Relaxed structures: Fm-3m CaO(100) on R-3c LaAlO3(01-12)

5 cells of CaO(100) on 2 of LaAlO3(01-12), with [031] along [2-201]; the film is strained by −0.2% and −0.4% in the plane and +0.4% along its normal. The learned potential PET-MAD placed the film on the substrate, for up to three pairs of terminations. DFT then relaxed up to 6 Å on each side of the interface, with the rest of the substrate held and the rest of the film rigid, and the same atoms of each slab alone.

The strained slab of Fm-3m CaO(100) alone (40 Ca and 40 O atoms), relaxed in r2SCAN+rVV10:
80
Lattice="5.3394 5.3496 0 -5.3394 5.3496 0 0 0 30.24" pbc="T T F"
Ca 0.107 0.522 6.757
O -0.961 2.661 6.779
Ca 1.175 3.732 6.757
Ca -2.028 4.802 6.757
O 3.311 4.801 6.779
O 0.107 5.871 6.779
O -3.096 6.941 6.779
Ca 2.243 6.941 6.757
Ca -0.961 8.011 6.757
O 1.175 9.081 6.779
O 0.107 0.522 9.111
Ca -0.961 2.662 9.121
O 1.175 3.732 9.111
O -2.028 4.802 9.111
Ca 3.311 4.802 9.121
Ca 0.107 5.872 9.121
Ca -3.096 6.941 9.121
O 2.243 6.942 9.111
O -0.96 8.011 9.111
Ca 1.175 9.081 9.121
Ca 0.108 0.522 11.512
O -0.96 2.662 11.512
Ca 1.175 3.732 11.512
Ca -2.028 4.802 11.512
O 3.311 4.802 11.512
O 0.108 5.872 11.512
O -3.096 6.942 11.512
Ca 2.243 6.942 11.512
Ca -0.96 8.012 11.512
O 1.175 9.082 11.512
O 0.108 0.522 13.918
Ca -0.96 2.662 13.918
O 1.175 3.732 13.918
O -2.028 4.802 13.918
Ca 3.311 4.802 13.918
Ca 0.108 5.872 13.918
Ca -3.096 6.942 13.918
O 2.243 6.942 13.918
O -0.96 8.012 13.918
Ca 1.175 9.082 13.918
Ca 0.108 0.522 16.323
O -0.96 2.662 16.323
Ca 1.175 3.732 16.323
Ca -2.028 4.802 16.323
O 3.311 4.802 16.323
O 0.108 5.872 16.323
O -3.096 6.942 16.323
Ca 2.243 6.942 16.323
Ca -0.96 8.012 16.323
O 1.175 9.082 16.323
O 0.108 0.522 18.729
Ca -0.96 2.662 18.729
O 1.175 3.732 18.729
O -2.028 4.802 18.729
Ca 3.311 4.802 18.729
Ca 0.108 5.872 18.729
Ca -3.096 6.942 18.729
O 2.243 6.942 18.729
O -0.96 8.012 18.729
Ca 1.175 9.082 18.729
Ca 0.108 0.523 21.123
O -0.961 2.663 21.113
Ca 1.176 3.733 21.123
Ca -2.028 4.803 21.123
O 3.31 4.802 21.113
O 0.106 5.872 21.113
O -3.097 6.942 21.113
Ca 2.244 6.942 21.123
Ca -0.96 8.012 21.123
O 1.174 9.082 21.113
O 0.107 0.52 23.461
Ca -0.961 2.661 23.494
O 1.175 3.73 23.461
O -2.029 4.8 23.461
Ca 3.311 4.801 23.494
Ca 0.107 5.871 23.494
Ca -3.096 6.941 23.494
O 2.243 6.94 23.461
O -0.961 8.01 23.461
Ca 1.175 9.081 23.494
